Relaxed structures: Pm-3m YZn(110) on R-3m KLaTe2(10-14)

8 cells of YZn(110) on 3 of KLaTe2(10-14), with [1-10] along [20-2-1]; the film is strained by −1.0% and −3.1% in the plane and +1.4% along its normal. The learned potential PET-MAD placed the film on the substrate, for up to three pairs of terminations. DFT then relaxed up to 6 Å on each side of the interface, with the rest of the substrate held and the rest of the film rigid, and the same atoms of each slab alone.

The interface (18 K, 18 La, 36 Te, 40 Y and 40 Zn atoms), relaxed in r2SCAN+rVV10:
152
Lattice="0 9.7339 0 -14.0752 0 0 0 0 44.8" pbc="T T F"
Te -14.07 1.091 7.262
Te -9.379 1.091 7.262
Te -4.687 1.091 7.262
K -11.725 8.154 7.41
K -7.033 8.154 7.41
K -2.341 8.154 7.41
La -11.726 3.167 7.644
La -7.035 3.167 7.644
La -2.343 3.167 7.644
Te -9.384 5.429 7.569
Te -4.692 5.429 7.569
Te 0 5.429 7.569
K -9.383 0.673 10.785
K -4.692 0.673 10.785
K 0 0.673 10.785
Te -11.73 3.317 10.764
Te -7.038 3.317 10.764
Te -2.347 3.317 10.764
La -9.383 5.57 10.793
La -4.691 5.57 10.793
La 0.001 5.57 10.793
Te -11.734 7.782 10.93
Te -7.042 7.782 10.93
Te -2.35 7.782 10.93
Te -9.383 5.584 14.04
Te -4.692 5.584 14.04
Te 0 5.584 14.04
K -11.729 2.95 14.175
K -7.038 2.95 14.175
K -2.346 2.95 14.175
La -11.729 7.816 14.175
La -7.038 7.816 14.175
La -2.346 7.816 14.175
Te -9.383 0.315 14.31
Te -4.692 0.315 14.31
Te 0 0.315 14.31
Te -11.729 7.846 17.416
Te -7.038 7.846 17.416
Te -2.346 7.846 17.416
La -9.383 0.344 17.551
La -4.692 0.344 17.551
La 0 0.344 17.551
K -9.383 5.211 17.551
K -4.692 5.211 17.551
K 0 5.211 17.551
Te -11.729 2.576 17.685
Te -7.038 2.576 17.685
Te -2.346 2.576 17.685
Te -9.376 0.371 20.782
Te -4.709 0.372 20.785
Te -0.005 0.368 20.75
K -11.73 7.455 20.847
K -2.356 7.453 20.831
La -11.746 2.62 20.898
La -7.042 2.596 20.94
La -2.341 2.625 20.894
Te -0.002 4.848 21.025
K -7.042 7.453 20.976
Te -9.365 4.814 21.127
Te -4.726 4.815 21.122
Te -11.787 2.549 24.113
Te -2.31 2.561 24.096
K -0.014 9.664 24.125
Te -2.399 7.126 24.216
K -9.414 9.708 24.164
K -4.679 9.703 24.177
La -0.015 4.913 24.287
Te -11.68 7.138 24.263
La -9.506 4.827 24.385
La -4.599 4.837 24.387
Te -7.059 2.57 24.473
Te -7.066 7.07 24.683
Y -1.877 2.453 27.14
Y -12.327 2.466 27.151
Y -12.355 7.233 27.247
Y -1.859 7.244 27.225
Y -8.824 2.374 27.286
Y -5.389 2.39 27.301
Y -8.873 7.328 27.307
Y -5.344 7.312 27.335
Zn -10.507 4.799 27.488
Zn -3.683 4.803 27.483
Zn -0.073 4.824 27.464
Zn -10.627 0.004 27.602
Zn -3.611 0.004 27.601
Zn -0.053 0 27.561
Zn -7.122 4.857 27.613
Zn -7.096 9.711 27.637
Zn -0.072 2.434 29.636
Zn -10.615 2.423 29.696
Zn -3.586 2.421 29.697
Zn -0.072 7.291 29.741
Zn -7.114 2.419 29.797
Zn -10.621 7.306 29.78
Zn -7.114 7.296 29.786
Zn -3.581 7.306 29.784
Y -12.384 0.002 29.92
Y -1.827 0 29.908
Y -12.374 4.848 29.93
Y -1.836 4.85 29.926
Y -8.865 4.861 29.959
Y -5.348 4.857 29.957
Y -8.864 9.724 29.967
Y -5.35 9.726 29.976
Y -12.385 2.423 32.426
Y -8.866 2.423 32.426
Y -5.347 2.423 32.426
Y -1.828 2.423 32.426
Zn -10.625 4.857 32.426
Zn -7.106 4.857 32.426
Zn -3.588 4.857 32.426
Zn -0.069 4.857 32.426
Y -12.385 7.29 32.426
Y -8.866 7.29 32.426
Y -5.347 7.29 32.426
Y -1.828 7.29 32.426
Zn -10.625 9.724 32.426
Zn -7.106 9.724 32.426
Zn -3.588 9.724 32.426
Zn -0.069 9.724 32.426
Y -12.386 4.853 34.927
Y -8.867 4.853 34.927
Y -5.348 4.853 34.927
Y -1.829 4.853 34.927
Y -12.386 9.72 34.927
Y -8.867 9.72 34.927
Y -5.348 9.72 34.927
Y -1.829 9.72 34.927
Zn -10.622 2.421 35.064
Zn -7.104 2.421 35.064
Zn -3.585 2.421 35.064
Zn -0.066 2.421 35.064
Zn -10.622 7.288 35.064
Zn -7.104 7.288 35.064
Zn -3.585 7.288 35.064
Zn -0.066 7.288 35.064
Zn -10.628 4.851 37.357
Zn -7.109 4.851 37.357
Zn -3.59 4.851 37.357
Zn -0.071 4.851 37.357
Zn -10.628 9.718 37.357
Zn -7.109 9.718 37.357
Zn -3.59 9.718 37.357
Zn -0.071 9.718 37.357
Y -12.386 2.419 37.547
Y -8.868 2.419 37.547
Y -5.349 2.419 37.547
Y -1.83 2.419 37.547
Y -12.386 7.286 37.547
Y -8.868 7.286 37.547
Y -5.349 7.286 37.547
Y -1.83 7.286 37.547

The strained slab of Pm-3m YZn(110) alone (40 Y and 40 Zn atoms), relaxed in r2SCAN+rVV10:
80
Lattice="0 9.7339 0 -14.0752 0 0 0 0 24" pbc="T T F"
Y -12.39 2.253 6.878
Y -5.352 2.253 6.878
Y -8.874 2.583 6.88
Y -1.836 2.583 6.881
Y -8.871 7.12 6.878
Y -1.833 7.121 6.878
Y -12.393 7.45 6.882
Y -5.355 7.45 6.882
Zn -13.896 4.847 7.044
Zn -6.859 4.848 7.045
Zn -10.887 4.855 7.046
Zn -3.85 4.855 7.046
Zn -10.377 9.714 7.045
Zn -7.368 9.722 7.046
Zn -3.34 9.715 7.045
Zn -0.331 9.722 7.047
Zn -10.632 2.418 9.36
Zn -7.113 2.419 9.358
Zn -3.595 2.418 9.361
Zn -0.075 2.419 9.357
Zn -10.631 7.286 9.358
Zn -7.114 7.285 9.361
Zn -3.594 7.286 9.359
Zn -0.076 7.285 9.361
Y -12.391 4.851 9.524
Y -8.874 4.853 9.492
Y -5.354 4.851 9.524
Y -1.836 4.853 9.492
Y -12.392 9.72 9.492
Y -8.872 9.719 9.524
Y -5.355 9.72 9.492
Y -1.835 9.718 9.524
Y -12.391 2.42 11.996
Y -8.873 2.42 11.996
Y -5.354 2.42 11.996
Y -1.835 2.42 11.996
Zn -10.632 4.854 11.996
Zn -7.113 4.854 11.996
Zn -3.594 4.854 11.996
Zn -0.075 4.854 11.996
Y -12.391 7.287 11.996
Y -8.873 7.287 11.996
Y -5.354 7.287 11.996
Y -1.835 7.287 11.996
Zn -10.632 9.721 11.996
Zn -7.113 9.721 11.996
Zn -3.594 9.721 11.996
Zn -0.075 9.721 11.996
Y -12.392 4.85 14.497
Y -8.873 4.85 14.497
Y -5.355 4.85 14.497
Y -1.836 4.85 14.497
Y -12.392 9.717 14.497
Y -8.873 9.717 14.497
Y -5.355 9.717 14.497
Y -1.836 9.717 14.497
Zn -10.629 2.418 14.634
Zn -7.11 2.418 14.634
Zn -3.591 2.418 14.634
Zn -0.073 2.418 14.634
Zn -10.629 7.285 14.634
Zn -7.11 7.285 14.634
Zn -3.591 7.285 14.634
Zn -0.073 7.285 14.634
Zn -10.634 4.848 16.927
Zn -7.116 4.848 16.927
Zn -3.597 4.848 16.927
Zn -0.078 4.848 16.927
Zn -10.634 9.715 16.927
Zn -7.116 9.715 16.927
Zn -3.597 9.715 16.927
Zn -0.078 9.715 16.927
Y -12.393 2.416 17.117
Y -8.874 2.416 17.117
Y -5.356 2.416 17.117
Y -1.837 2.416 17.117
Y -12.393 7.283 17.117
Y -8.874 7.283 17.117
Y -5.356 7.283 17.117
Y -1.837 7.283 17.117
